Relaxed point defects in Ta3N5 (Cmcm)

Each is one defect in a periodic cell, named by the atoms that it adds and removes. Nearby atoms may have rearranged, and its site needn't be the most stable one. Unless it was free, the lattice is the bulk crystal's, which may come from another functional.

One interstitial O atom (N50OTa30, charge -1, atomic moments summing to 0.8 μB), loosely relaxed in r2SCAN:
81
Lattice="0 -10.2603 0 0 0 10.2961 -9.6818 -5.1302 0" pbc="T T T"
Ta -7.726 -11.602 0.616
Ta -3.857 -11.616 0.627
N -7.694 -7.171 0.633
Ta -5.799 -6.509 0.589
Ta -1.926 -6.506 0.589
N -9.673 -12.174 0.749
N -5.797 -12.231 0.749
N -3.864 -7.113 0.735
Ta -9.64 -6.476 0.704
N -1.903 -1.948 0.819
N -7.655 -9.769 1.221
N -3.87 -9.766 1.225
N -0.197 -9.683 1.173
N -5.826 -4.657 1.217
N -2.061 -4.665 1.2
N -7.756 -12.718 2.569
Ta -7.719 -8.198 2.57
Ta -3.876 -8.213 2.569
Ta -0.045 -8.214 2.569
N -5.773 -7.503 2.571
N -1.948 -7.502 2.569
O -8.796 -6.257 2.569
Ta -2.055 -3.199 2.567
Ta -5.85 -3.125 2.569
N -0.047 -3.01 2.58
N -3.921 -2.409 2.569
N -7.645 -9.771 3.921
N -3.872 -9.767 3.917
N -5.815 -4.658 3.924
N -2.047 -4.664 3.944
N -0.195 -9.682 3.966
N -1.907 -1.947 4.323
N -9.674 -12.175 4.389
N -5.798 -12.237 4.389
N -3.864 -7.114 4.404
Ta -9.641 -6.478 4.432
Ta -7.729 -11.603 4.526
Ta -3.858 -11.615 4.518
N -7.694 -7.173 4.508
Ta -5.799 -6.507 4.556
Ta -1.927 -6.505 4.556
Ta -9.671 -14.027 5.773
Ta -7.733 -8.879 5.779
Ta -3.852 -8.886 5.765
Ta -5.8 -3.754 5.758
Ta -1.921 -3.743 5.757
N -7.728 -13.439 5.903
N -9.676 -8.277 5.886
N -5.772 -8.314 5.949
N -1.922 -8.266 5.928
N -3.852 -3.139 5.905
N -9.586 -5.624 6.336
N -7.744 -10.76 6.367
N -3.832 -10.741 6.365
N -5.773 -5.606 6.38
N -1.903 -5.584 6.383
N -5.786 -12.957 7.72
N -9.662 -12.936 7.718
Ta -7.716 -12.28 7.719
Ta -3.838 -12.276 7.721
N -7.734 -7.842 7.72
N -3.842 -7.799 7.721
Ta -5.759 -7.152 7.721
Ta -9.639 -7.126 7.716
Ta -1.894 -7.125 7.721
N -1.912 -2.683 7.721
N -7.738 -10.76 9.066
N -3.835 -10.741 9.071
N -9.591 -5.622 9.098
N -5.766 -5.604 9.058
N -1.89 -5.583 9.054
N -7.73 -13.437 9.537
N -5.775 -8.314 9.493
N -1.924 -8.265 9.514
N -3.852 -3.14 9.537
N -9.675 -8.277 9.555
Ta -9.672 -14.023 9.663
Ta -7.736 -8.881 9.656
Ta -3.855 -8.885 9.669
Ta -5.801 -3.753 9.676
Ta -1.92 -3.742 9.676

One interstitial O atom (N100OTa60, charge -2), relaxed in r2SCAN:
161
Lattice="5.8091 -5.1302 10.2961 5.8091 -5.1302 -10.2961 13.5545 5.1302 0" pbc="T T T"
Ta 15.497 -1.361 -9.666
N 13.557 -1.951 -9.532
N 5.831 -4.643 -9.064
Ta 9.682 -3.058 -7.723
Ta 13.557 -3.09 -7.722
N 11.621 -2.385 -7.722
N 15.496 -2.415 -7.722
N 5.832 -4.643 -6.381
N 13.532 -4.638 -6.381
N 15.492 0.491 -6.379
N 9.683 -4.552 -6.345
N 13.556 -1.951 -5.913
N 17.439 -1.95 -5.909
N 21.341 -1.996 -5.926
N 9.682 -1.888 -5.904
Ta 9.68 -6.424 -5.753
Ta 15.496 -1.361 -5.777
Ta 19.399 -1.391 -5.815
Ta 7.742 -1.339 -5.761
Ta 11.62 -1.327 -5.769
Ta 5.818 -3.767 -4.538
Ta 13.548 -3.756 -4.542
Ta 9.683 -3.72 -4.507
Ta 17.431 -3.743 -4.537
Ta 15.497 1.381 -4.531
N 3.881 -3.157 -4.387
N 15.488 -3.157 -4.398
N 7.744 -3.13 -4.387
N 11.622 -3.12 -4.388
N 19.363 -3.138 -4.387
N 13.559 1.987 -4.39
N 13.519 -5.6 -3.94
N 9.688 -5.547 -3.87
N 7.735 -0.452 -3.92
N 15.487 -0.476 -3.932
N 19.399 -0.481 -3.941
N 11.632 -0.446 -3.922
N 11.62 -7.807 -2.563
Ta 9.688 -7.13 -2.576
Ta 13.547 -7.116 -2.581
N 5.81 -2.676 -2.586
N 13.554 -2.683 -2.574
N 17.427 -2.693 -2.579
N 21.3 -2.679 -2.56
N 9.682 -2.643 -2.564
Ta 3.879 -2 -2.572
Ta 7.737 -1.986 -2.567
Ta 11.623 -1.987 -2.575
Ta 15.497 -2.009 -2.577
Ta 19.368 -2.002 -2.58
N 11.618 2.438 -2.569
N 15.491 2.451 -2.588
Ta 13.559 3.128 -2.567
N 3.879 -0.417 -1.278
N 9.679 -5.596 -1.211
N 13.544 -5.583 -1.229
N 17.442 -5.576 -1.226
N 21.297 -5.606 -1.216
N 7.709 -0.47 -1.209
N 11.624 -0.461 -1.223
N 15.536 -0.476 -1.249
N 19.312 -0.472 -1.248
N 9.69 -8.288 -0.762
N 13.553 -8.26 -0.761
N 3.872 -3.129 -0.77
N 7.745 -3.133 -0.769
N 11.607 -3.138 -0.764
N 15.487 -3.144 -0.758
N 19.368 -3.143 -0.758
N 13.554 1.992 -0.761
N 9.679 1.973 -0.75
Ta 11.626 -8.897 -0.611
Ta 5.816 -3.757 -0.627
Ta 9.674 -3.74 -0.612
Ta 13.547 -3.732 -0.619
Ta 17.432 -3.726 -0.611
Ta 21.305 -3.75 -0.618
Ta 7.739 1.374 -0.606
Ta 11.621 1.387 -0.612
Ta 15.484 1.37 -0.625
Ta 9.686 -6.482 0.621
Ta 13.552 -6.469 0.613
Ta 17.43 -6.457 0.621
Ta 11.603 -1.351 0.627
Ta 3.872 -1.294 0.604
Ta 15.467 -1.341 0.616
Ta 19.386 -1.339 0.616
Ta 7.706 -1.382 0.662
Ta 13.591 3.739 0.667
N 11.616 -7.086 0.765
N 15.492 -7.018 0.756
N 5.769 -1.994 0.776
N 13.536 -1.966 0.751
N 21.314 -1.977 0.753
N 9.663 -1.946 0.759
N 17.427 -1.918 0.765
N 15.532 3.134 0.779
N 11.631 3.18 0.76
N 6.021 -4.637 1.165
N 9.674 -4.629 1.227
N 13.53 -4.622 1.227
N 17.436 -4.605 1.231
N 21.301 -4.639 1.231
N 7.722 0.493 1.233
N 11.619 0.498 1.227
N 15.283 0.491 1.164
N 3.874 0.578 1.197
Ta 11.623 -8.232 2.574
N 9.685 -7.557 2.574
N 13.555 -7.527 2.574
Ta 5.54 -3.157 2.574
Ta 9.626 -3.088 2.574
Ta 13.53 -3.084 2.574
Ta 21.301 -3.099 2.574
Ta 17.422 -3.049 2.573
N 7.721 -2.426 2.574
N 11.602 -2.393 2.574
N 15.476 -2.398 2.573
N 19.374 -2.395 2.574
N 3.876 -1.852 2.574
O 17.428 0.911 2.575
Ta 11.664 2.04 2.574
Ta 15.769 1.966 2.574
N 13.572 2.704 2.574
N 9.674 -4.628 3.92
N 13.531 -4.622 3.92
N 17.436 -4.605 3.917
N 11.619 0.498 3.921
N 6.022 -4.637 3.983
N 15.282 0.49 3.984
N 11.616 -7.086 4.383
N 5.769 -1.994 4.372
N 13.536 -1.966 4.397
N 21.313 -1.976 4.394
N 9.663 -1.945 4.388
N 17.427 -1.917 4.382
Ta 9.685 -6.482 4.528
Ta 7.705 -1.382 4.486
Ta 11.602 -1.351 4.522
Ta 15.467 -1.341 4.533
Ta 19.385 -1.339 4.532
Ta 5.817 -3.757 5.774
Ta 9.675 -3.74 5.759
Ta 13.548 -3.732 5.766
Ta 17.433 -3.726 5.758
Ta 15.484 1.371 5.773
N 3.873 -3.128 5.918
N 7.746 -3.132 5.917
N 11.608 -3.137 5.912
N 15.488 -3.144 5.907
N 9.678 -5.595 6.359
N 11.624 -0.461 6.371
N 15.537 -0.475 6.397
N 19.311 -0.472 6.395
N 13.554 -2.683 7.723
N 9.682 -2.644 7.712
Ta 11.623 -1.987 7.724
Ta 15.497 -2.009 7.726
N 19.401 -0.482 9.089
N 11.622 -3.12 9.537
Ta 9.682 -3.72 9.654

One interstitial O atom (N100OTa60), relaxed in r2SCAN:
161
Lattice="5.8091 -5.1302 10.2961 5.8091 -5.1302 -10.2961 13.5545 5.1302 0" pbc="T T T"
Ta 15.489 -1.376 -9.68
N 13.554 -1.974 -9.537
N 5.809 -4.651 -9.072
Ta 9.679 -3.114 -7.726
Ta 13.55 -3.116 -7.726
N 11.616 -2.435 -7.724
N 15.489 -2.435 -7.722
N 5.805 -4.653 -6.37
N 9.674 -4.647 -6.375
N 13.559 -4.646 -6.373
N 15.491 0.48 -6.374
N 9.68 -1.971 -5.91
N 13.554 -1.971 -5.91
N 17.425 -1.973 -5.908
N 21.293 -1.97 -5.899
Ta 9.668 -6.5 -5.778
Ta 7.744 -1.368 -5.767
Ta 11.616 -1.373 -5.769
Ta 15.488 -1.372 -5.766
Ta 19.358 -1.374 -5.765
Ta 5.812 -3.764 -4.534
Ta 9.686 -3.763 -4.53
Ta 13.558 -3.764 -4.529
Ta 17.431 -3.766 -4.529
Ta 15.493 1.365 -4.532
N 3.876 -3.161 -4.388
N 7.743 -3.163 -4.387
N 11.622 -3.165 -4.39
N 15.495 -3.161 -4.385
N 19.362 -3.16 -4.381
N 13.552 1.97 -4.397
N 9.691 -5.612 -3.922
N 13.554 -5.613 -3.922
N 7.745 -0.483 -3.926
N 11.621 -0.485 -3.925
N 15.491 -0.484 -3.922
N 19.37 -0.483 -3.918
N 11.618 -7.84 -2.585
Ta 9.684 -7.149 -2.579
Ta 13.558 -7.15 -2.579
N 9.69 -2.696 -2.585
N 13.559 -2.7 -2.574
N 17.435 -2.713 -2.565
N 21.294 -2.701 -2.567
Ta 3.865 -2.025 -2.576
Ta 7.755 -2.026 -2.575
Ta 11.624 -2.018 -2.577
Ta 15.497 -2.022 -2.572
Ta 19.36 -2.002 -2.572
N 11.619 2.426 -2.576
N 15.484 2.431 -2.589
Ta 13.555 3.109 -2.573
N 5.811 -2.742 -2.542
N 9.682 -5.614 -1.226
N 13.549 -5.616 -1.228
N 17.447 -5.615 -1.226
N 21.294 -5.618 -1.225
N 3.877 -0.481 -1.23
N 7.737 -0.485 -1.229
N 11.623 -0.484 -1.228
N 15.501 -0.486 -1.225
N 19.293 -0.481 -1.213
N 9.69 -8.302 -0.771
N 13.554 -8.293 -0.765
N 11.615 -3.158 -0.763
N 15.486 -3.172 -0.765
N 3.847 -3.126 -0.792
N 7.765 -3.135 -0.789
N 9.681 1.959 -0.763
N 13.556 1.97 -0.764
N 19.369 -3.114 -0.706
Ta 11.623 -8.899 -0.619
Ta 5.806 -3.752 -0.624
Ta 9.676 -3.757 -0.622
Ta 13.547 -3.766 -0.619
Ta 17.415 -3.76 -0.61
Ta 21.316 -3.761 -0.613
Ta 7.743 1.359 -0.62
Ta 11.618 1.366 -0.62
Ta 15.496 1.369 -0.619
Ta 9.685 -6.501 0.613
Ta 13.554 -6.502 0.616
Ta 17.427 -6.505 0.613
Ta 3.869 -1.379 0.62
Ta 7.739 -1.38 0.618
Ta 11.617 -1.37 0.616
Ta 15.489 -1.372 0.618
Ta 19.373 -1.411 0.611
Ta 13.553 3.757 0.618
N 11.619 -7.106 0.761
N 15.489 -7.099 0.758
N 5.801 -2.03 0.763
N 9.678 -1.966 0.757
N 13.552 -1.974 0.759
N 17.404 -2.013 0.754
N 21.328 -2.013 0.752
N 11.619 3.157 0.759
N 15.489 3.16 0.762
N 6.5 -4.655 1.209
N 13.545 -4.65 1.224
N 17.418 -4.661 1.231
N 21.302 -4.661 1.23
N 9.671 -4.648 1.22
N 3.878 0.48 1.221
N 7.727 0.477 1.224
N 11.62 0.481 1.224
N 15.491 0.482 1.223
O 18.54 0.488 1.212
Ta 11.616 -8.246 2.573
N 9.684 -7.568 2.577
N 13.553 -7.563 2.573
Ta 5.817 -3.132 2.619
Ta 9.673 -3.11 2.57
Ta 13.545 -3.115 2.572
Ta 17.41 -3.115 2.566
Ta 21.307 -3.117 2.57
N 3.859 -2.389 2.594
N 7.757 -2.385 2.588
N 11.612 -2.428 2.572
N 15.482 -2.437 2.577
N 19.361 -2.418 2.556
Ta 11.615 2.017 2.573
Ta 15.494 2.019 2.576
N 13.554 2.703 2.575
N 5.776 -4.662 3.91
N 17.423 -4.651 3.922
N 9.677 -4.645 3.917
N 13.549 -4.648 3.919
N 11.62 0.482 3.922
N 15.491 0.484 3.923
N 11.618 -7.104 4.386
N 5.811 -1.987 4.359
N 9.685 -1.969 4.392
N 13.552 -1.97 4.384
N 17.423 -1.974 4.381
N 21.299 -1.971 4.382
Ta 9.682 -6.496 4.527
Ta 7.756 -1.367 4.522
Ta 11.619 -1.368 4.53
Ta 15.488 -1.369 4.53
Ta 19.358 -1.387 4.532
Ta 5.807 -3.767 5.771
Ta 9.684 -3.762 5.764
Ta 13.554 -3.764 5.764
Ta 17.424 -3.767 5.762
Ta 15.488 1.366 5.77
N 3.871 -3.162 5.906
N 7.742 -3.163 5.902
N 11.619 -3.162 5.907
N 15.49 -3.162 5.906
N 9.69 -5.612 6.368
N 11.621 -0.485 6.372
N 15.489 -0.486 6.373
N 19.369 -0.487 6.366
N 9.682 -2.697 7.717
N 13.556 -2.703 7.72
Ta 11.623 -2.02 7.722
Ta 15.493 -2.023 7.723
N 19.366 -0.487 9.067
N 11.617 -3.166 9.531
Ta 9.683 -3.767 9.675
